Relaxed structures: P-62m Pd2Si(10-10) on R-3m Bi2Se3(0001)

2 cells of Pd2Si(10-10) on 3 of Bi2Se3(0001), with [1-213] along [10-10]; the film is strained by +2.9% and −3.8% in the plane and +0.9% along its normal. The learned potential PET-MAD placed the film on the substrate, for up to three pairs of terminations. DFT then relaxed up to 6 Å on each side of the interface, with the rest of the substrate held and the rest of the film rigid, and the same atoms of each slab alone.

The interface (18 Bi, 36 Pd, 27 Se and 18 Si atoms), relaxed in r2SCAN+rVV10:
99
Lattice="0 7.1838 0 -6.2213 -3.5919 0 0 0 57.6" pbc="T T F"
Se -6.213 -3.585 6.896
Se -4.139 0.007 6.896
Se -2.066 3.599 6.896
Bi -4.141 -2.388 8.434
Bi -6.215 1.204 8.434
Bi -2.067 1.204 8.434
Se -6.216 -1.194 10.371
Se -2.069 -1.194 10.371
Se -4.143 2.398 10.371
Bi -4.148 0 12.29
Bi 0 0 12.29
Bi -2.074 3.592 12.29
Se -4.148 -2.395 13.849
Se -2.074 1.197 13.849
Se 0 4.789 13.849
Se -2.074 -1.197 16.595
Se -4.148 2.395 16.595
Se 0 2.395 16.595
Bi -4.148 0 18.154
Bi 0 0 18.154
Bi -2.074 3.592 18.154
Se -4.148 -2.395 20.09
Se -2.074 1.197 20.09
Se 0 4.789 20.09
Bi -2.074 -1.197 22.025
Bi -4.148 2.395 22.025
Bi 0 2.395 22.025
Se -4.148 0 23.584
Se 0 0 23.584
Se -2.074 3.592 23.584
Se -4.148 -2.395 26.331
Se -2.074 1.197 26.331
Se 0 4.789 26.331
Bi -2.074 -1.197 27.889
Bi -4.148 2.395 27.889
Bi 0 2.395 27.889
Se -4.112 -0.027 29.8
Se -0.024 0.032 29.826
Se -2.045 3.577 29.901
Bi -6.177 1.191 31.66
Bi -2.11 1.152 31.73
Bi -4.161 4.684 31.774
Se -0.019 2.47 33.289
Se -2.021 5.872 33.267
Se -4.103 2.382 33.57
Pd -5.372 0.551 35.326
Pd -1.894 2.544 35.313
Pd -1.731 5.458 35.811
Si -4.128 -1.375 35.861
Si -0.809 0.518 35.85
Pd -4.696 3.438 35.926
Pd -3.025 0.54 37.168
Pd -6.173 -1.218 37.368
Si -5.453 1.218 37.554
Si -2.409 2.976 37.551
Pd -3.505 4.989 38.002
Pd -0.425 6.768 38
Pd -4.271 2.685 39.427
Si -5.501 -2.368 39.491
Si -2.366 -0.608 39.474
Pd -4.711 -0.05 39.463
Pd -1.679 1.704 39.466
Pd -1.135 4.444 39.503
Pd -3.52 4.981 40.946
Pd -0.41 6.777 40.946
Si -5.472 1.177 41.359
Si -2.362 2.973 41.359
Pd -6.117 -1.294 41.68
Pd -3.006 0.502 41.68
Pd -4.563 3.2 42.893
Pd -1.452 4.996 42.893
Si -3.918 -1.515 43.214
Si -0.807 0.281 43.214
Pd -5.076 0.496 43.626
Pd -1.966 2.292 43.626
Pd -5.812 -1.837 45.109
Pd -2.702 -0.041 45.109
Si -3.927 2.095 45.111
Si -0.816 3.891 45.111
Pd -3.192 4.406 45.111
Pd -0.082 6.202 45.111
Pd -5.08 0.494 46.61
Pd -1.97 2.29 46.61
Si -3.912 -1.525 46.988
Si -0.802 0.271 46.988
Pd -4.584 3.228 47.275
Pd -1.473 5.024 47.275
Pd -6.066 -1.393 48.489
Pd -2.955 0.403 48.489
Si -5.412 1.071 48.899
Si -2.301 2.867 48.899
Pd -3.485 4.915 49.245
Pd -0.375 6.711 49.245
Pd -4.172 2.512 50.377
Pd -1.061 4.308 50.377
Si -5.411 -2.524 50.675
Si -2.301 -0.728 50.675
Pd -4.643 -0.265 50.777
Pd -1.533 1.531 50.777

The strained slab of P-62m Pd2Si(10-10) alone (36 Pd and 18 Si atoms), relaxed in r2SCAN+rVV10:
54
Lattice="0 7.1838 0 -6.2213 -3.5919 0 0 0 28.8" pbc="T T F"
Pd -5.376 0.464 6.702
Pd -1.759 2.549 6.696
Si -4.091 -1.49 7.116
Si -0.711 0.458 7.114
Pd -1.686 5.425 7.225
Pd -4.567 3.236 7.359
Pd -3.007 0.541 8.483
Pd -6.098 -1.288 8.708
Si -5.401 1.212 8.867
Si -2.384 2.948 8.861
Pd -3.483 4.968 9.335
Pd -0.384 6.762 9.336
Si -5.47 -2.378 10.818
Si -2.341 -0.613 10.772
Pd -4.686 -0.051 10.787
Pd -1.656 1.702 10.787
Pd -4.242 2.674 10.833
Pd -1.106 4.437 10.798
Pd -3.499 4.985 12.268
Pd -0.388 6.781 12.268
Si -5.451 1.181 12.681
Si -2.341 2.977 12.681
Pd -6.095 -1.29 13.002
Pd -2.985 0.506 13.002
Pd -4.542 3.204 14.215
Pd -1.431 5 14.215
Si -3.897 -1.511 14.536
Si -0.786 0.285 14.536
Pd -5.055 0.5 14.948
Pd -1.944 2.296 14.948
Pd -5.791 -1.833 16.431
Pd -2.68 -0.038 16.431
Si -3.906 2.099 16.433
Si -0.795 3.895 16.433
Pd -3.171 4.41 16.433
Pd -0.061 6.206 16.433
Pd -5.059 0.498 17.933
Pd -1.949 2.294 17.933
Si -3.891 -1.521 18.31
Si -0.78 0.275 18.31
Pd -4.562 3.232 18.597
Pd -1.452 5.027 18.597
Pd -6.045 -1.389 19.811
Pd -2.934 0.407 19.811
Si -5.391 1.075 20.221
Si -2.28 2.871 20.221
Pd -3.464 4.919 20.567
Pd -0.353 6.715 20.567
Pd -4.15 2.516 21.699
Pd -1.04 4.312 21.699
Si -5.39 -2.52 21.997
Si -2.279 -0.724 21.997
Pd -4.622 -0.261 22.099
Pd -1.511 1.535 22.099

The interface (18 Bi, 36 Pd, 27 Se and 18 Si atoms), relaxed in r2SCAN+rVV10:
99
Lattice="0 7.1838 0 -6.2213 -3.5919 0 0 0 57.6" pbc="T T F"
Se -6.213 -3.585 6.801
Se -4.139 0.007 6.801
Se -2.066 3.599 6.801
Bi -4.141 -2.388 8.34
Bi -6.215 1.204 8.34
Bi -2.067 1.204 8.34
Se -6.216 -1.194 10.276
Se -2.069 -1.194 10.276
Se -4.143 2.398 10.276
Bi -4.148 0 12.195
Bi 0 0 12.195
Bi -2.074 3.592 12.195
Se -4.148 -2.395 13.754
Se -2.074 1.197 13.754
Se 0 4.789 13.754
Se -2.074 -1.197 16.501
Se -4.148 2.395 16.501
Se 0 2.395 16.501
Bi -4.148 0 18.06
Bi 0 0 18.06
Bi -2.074 3.592 18.06
Se -4.148 -2.395 19.995
Se -2.074 1.197 19.995
Se 0 4.789 19.995
Bi -2.074 -1.197 21.93
Bi -4.148 2.395 21.93
Bi 0 2.395 21.93
Se -4.148 0 23.489
Se 0 0 23.489
Se -2.074 3.592 23.489
Se -4.148 -2.395 26.236
Se -2.074 1.197 26.236
Se 0 4.789 26.236
Bi -2.074 -1.197 27.795
Bi -4.148 2.395 27.795
Bi 0 2.395 27.795
Se -4.099 0.013 29.708
Se -0.003 7.18 29.728
Se -2.13 3.575 29.796
Bi -1.984 1.236 31.647
Bi -0.011 4.717 31.609
Bi -4.22 -2.36 31.659
Se -4.16 2.393 33.134
Se -2.042 5.909 33.176
Se -0.051 2.492 33.436
Pd -4.449 3.023 35.529
Pd -1.352 4.815 35.498
Si -0.55 -0.122 35.849
Si -3.691 -1.921 35.865
Pd -1.71 1.91 35.941
Pd -4.857 0.099 35.957
Pd -2.432 -0.459 37.408
Pd -5.541 -2.286 37.475
Si -3.633 1.62 37.481
Si -0.533 3.412 37.493
Pd -6.009 2.11 37.676
Pd -2.883 3.923 37.681
Pd -4.748 -0.039 39.021
Pd -1.649 1.755 39.026
Si -3.612 -2.013 39.522
Si -0.511 -0.224 39.516
Pd -4.218 2.623 39.824
Pd -1.104 4.416 39.828
Pd -5.8 -1.816 40.995
Pd -2.689 -0.02 40.995
Si -5.155 0.653 41.315
Si -2.044 2.449 41.315
Pd -3.203 4.46 41.727
Pd -0.092 6.255 41.727
Si -5.164 -2.921 43.213
Si -2.053 -1.125 43.213
Pd -4.43 -0.61 43.213
Pd -1.319 1.186 43.213
Pd -3.939 2.126 43.211
Pd -0.828 3.922 43.211
Pd -3.202 4.455 44.697
Pd -0.091 6.251 44.697
Si -5.154 0.651 45.11
Si -2.044 2.447 45.11
Pd -5.798 -1.821 45.43
Pd -2.688 -0.025 45.43
Pd -4.227 2.638 46.584
Pd -1.116 4.434 46.584
Si -3.614 -2 46.909
Si -0.503 -0.204 46.909
Pd -4.764 -0.024 47.379
Pd -1.654 1.772 47.379
Pd -6.007 2.122 48.729
Pd -2.896 3.918 48.729
Si -3.638 1.615 48.898
Si -0.527 3.412 48.898
Pd -5.541 -2.277 48.951
Pd -2.43 -0.481 48.951
Pd -4.831 0.088 50.379
Pd -1.72 1.884 50.379
Si -3.654 -1.953 50.637
Si -0.543 -0.158 50.637
Pd -4.434 2.986 50.855
Pd -1.323 4.782 50.855

The strained slab of P-62m Pd2Si(10-10) alone (36 Pd and 18 Si atoms), relaxed in r2SCAN+rVV10:
54
Lattice="0 7.1838 0 -6.2213 -3.5919 0 0 0 28.8" pbc="T T F"
Pd -4.448 3.002 6.753
Pd -1.338 4.798 6.753
Si -3.673 -1.934 6.975
Si -0.562 -0.138 6.975
Pd -4.838 0.095 7.217
Pd -1.728 1.891 7.217
Pd -5.544 -2.276 8.63
Pd -2.433 -0.48 8.63
Si -3.648 1.624 8.687
Si -0.537 3.42 8.687
Pd -6.018 2.138 8.881
Pd -2.907 3.934 8.881
Pd -4.76 -0.042 10.211
Pd -1.649 1.754 10.211
Si -3.618 -2.012 10.714
Si -0.508 -0.216 10.714
Pd -4.218 2.612 11.016
Pd -1.107 4.408 11.016
Pd -5.802 -1.824 12.183
Pd -2.692 -0.028 12.183
Si -5.157 0.645 12.503
Si -2.046 2.441 12.503
Pd -3.205 4.452 12.915
Pd -0.094 6.248 12.915
Si -5.166 -2.929 14.401
Si -2.055 -1.133 14.401
Pd -4.432 -0.618 14.4
Pd -1.321 1.178 14.4
Pd -3.941 2.118 14.399
Pd -0.83 3.914 14.399
Pd -3.204 4.447 15.885
Pd -0.093 6.243 15.885
Si -5.156 0.643 16.298
Si -2.046 2.439 16.298
Pd -5.8 -1.828 16.618
Pd -2.69 -0.032 16.618
Pd -4.229 2.63 17.772
Pd -1.118 4.426 17.772
Si -3.616 -2.008 18.097
Si -0.505 -0.212 18.097
Pd -4.766 -0.032 18.567
Pd -1.656 1.764 18.567
Pd -6.009 2.114 19.917
Pd -2.898 3.91 19.917
Pd -5.543 -2.285 20.139
Pd -2.432 -0.489 20.139
Si -3.64 1.608 20.086
Si -0.529 3.404 20.086
Pd -4.833 0.08 21.567
Pd -1.722 1.876 21.567
Si -3.656 -1.961 21.825
Si -0.545 -0.165 21.825
Pd -4.436 2.978 22.043
Pd -1.325 4.774 22.043

The interface (18 Bi, 36 Pd, 27 Se and 18 Si atoms), relaxed in r2SCAN+rVV10:
99
Lattice="0 7.1838 0 -6.2213 -3.5919 0 0 0 57.6" pbc="T T F"
Se -6.213 -3.585 6.744
Se -4.139 0.007 6.744
Se -2.066 3.599 6.744
Bi -4.141 -2.388 8.283
Bi -6.215 1.204 8.283
Bi -2.067 1.204 8.283
Se -6.216 -1.194 10.22
Se -2.069 -1.194 10.22
Se -4.143 2.398 10.22
Bi -4.148 0 12.139
Bi 0 0 12.139
Bi -2.074 3.592 12.139
Se -4.148 -2.395 13.697
Se -2.074 1.197 13.697
Se 0 4.789 13.697
Se -2.074 -1.197 16.444
Se -4.148 2.395 16.444
Se 0 2.395 16.444
Bi -4.148 0 18.003
Bi 0 0 18.003
Bi -2.074 3.592 18.003
Se -4.148 -2.395 19.938
Se -2.074 1.197 19.938
Se 0 4.789 19.938
Bi -2.074 -1.197 21.874
Bi -4.148 2.395 21.874
Bi 0 2.395 21.874
Se -4.148 0 23.433
Se 0 0 23.433
Se -2.074 3.592 23.433
Se -4.148 -2.395 26.179
Se -2.074 1.197 26.179
Se 0 4.789 26.179
Bi -2.074 -1.197 27.738
Bi -4.148 2.395 27.738
Bi 0 2.395 27.738
Se -4.179 0.025 29.653
Se -6.204 3.553 29.735
Se -2.055 3.619 29.676
Bi -4.156 -2.345 31.521
Bi -2.026 1.197 31.589
Bi -0.059 4.767 31.6
Se -4.121 2.454 33.104
Se -0.011 2.287 33.228
Se -2.117 -1.127 33.255
Pd -0.777 5.556 35.445
Pd -3.885 3.78 35.451
Si -4.652 1.489 35.653
Si -1.537 3.296 35.692
Pd -3.413 -0.605 35.799
Pd -0.311 1.182 35.831
Pd -5.824 -0.021 37.065
Pd -2.738 1.77 37.06
Si -4.64 -2.076 37.36
Si -1.543 -0.271 37.375
Pd -5.338 2.686 37.736
Pd -2.214 4.476 37.767
Pd -3.803 0.044 39.005
Pd -0.721 1.871 39.009
Si -3.177 2.499 39.311
Si -0.029 4.315 39.312
Pd -4.328 4.517 39.675
Pd -1.197 6.324 39.68
Si -3.168 -1.061 41.183
Pd -5.545 -0.546 41.183
Si -0.058 0.735 41.183
Pd -2.434 1.25 41.183
Pd -5.054 2.19 41.181
Pd -1.943 3.986 41.181
Pd -4.317 4.519 42.667
Pd -1.206 6.315 42.667
Si -3.159 2.511 43.08
Si -0.048 4.307 43.08
Pd -3.803 0.04 43.4
Pd -0.692 1.836 43.4
Pd -5.36 2.738 44.614
Pd -2.249 4.534 44.614
Si -4.715 -1.977 44.934
Si -1.604 -0.181 44.934
Pd -5.873 0.034 45.346
Pd -2.763 1.83 45.346
Pd -3.485 -0.516 46.757
Pd -0.374 1.279 46.757
Si -4.725 1.637 46.802
Si -1.614 3.433 46.802
Pd -3.987 3.949 46.85
Pd -0.877 5.745 46.85
Pd -5.85 -0.009 48.233
Pd -2.739 1.787 48.233
Si -4.703 -1.994 48.756
Si -1.592 -0.198 48.756
Pd -5.324 2.672 49.057
Pd -2.213 4.468 49.057
Pd -3.896 0.195 50.223
Pd -0.785 1.991 50.223
Si -3.182 2.553 50.486
Si -0.071 4.349 50.486
Pd -4.354 4.585 50.931
Pd -1.243 6.381 50.931

The strained slab of P-62m Pd2Si(10-10) alone (36 Pd and 18 Si atoms), relaxed in r2SCAN+rVV10:
54
Lattice="0 7.1838 0 -6.2213 -3.5919 0 0 0 28.8" pbc="T T F"
Pd -3.878 3.777 6.659
Pd -0.778 5.567 6.659
Si -4.644 1.505 6.794
Si -1.528 3.29 6.796
Pd -3.415 -0.627 7.101
Pd -0.301 1.164 7.115
Pd -5.834 -0.023 8.215
Pd -2.728 1.77 8.215
Si -4.637 -2.09 8.564
Si -1.537 -0.301 8.564
Pd -5.297 2.635 8.952
Pd -2.183 4.425 8.956
Pd -3.813 0.062 10.18
Pd -0.706 1.865 10.181
Si -3.15 2.505 10.478
Si -0.035 4.304 10.478
Pd -4.313 4.523 10.857
Pd -1.2 6.32 10.857
Si -3.162 -1.058 12.358
Pd -5.538 -0.542 12.358
Si -0.051 0.738 12.358
Pd -2.427 1.254 12.358
Pd -5.047 2.194 12.356
Pd -1.937 3.99 12.356
Pd -4.311 4.522 13.842
Pd -1.2 6.318 13.842
Si -3.152 2.515 14.255
Si -0.041 4.311 14.255
Pd -3.796 0.043 14.575
Pd -0.685 1.839 14.575
Pd -5.353 2.741 15.789
Pd -2.243 4.537 15.789
Si -4.708 -1.974 16.109
Si -1.598 -0.178 16.109
Pd -5.867 0.037 16.521
Pd -2.756 1.833 16.521
Pd -3.478 -0.513 17.931
Pd -0.367 1.283 17.931
Si -4.718 1.64 17.977
Si -1.607 3.436 17.977
Pd -3.981 3.952 18.025
Pd -0.87 5.748 18.025
Pd -5.843 -0.006 19.408
Pd -2.733 1.79 19.408
Si -4.697 -1.991 19.931
Si -1.586 -0.195 19.931
Pd -5.317 2.676 20.232
Pd -2.207 4.472 20.232
Pd -3.889 0.199 21.398
Pd -0.778 1.995 21.398
Si -3.175 2.556 21.661
Si -0.065 4.353 21.661
Pd -4.347 4.588 22.106
Pd -1.237 6.384 22.106
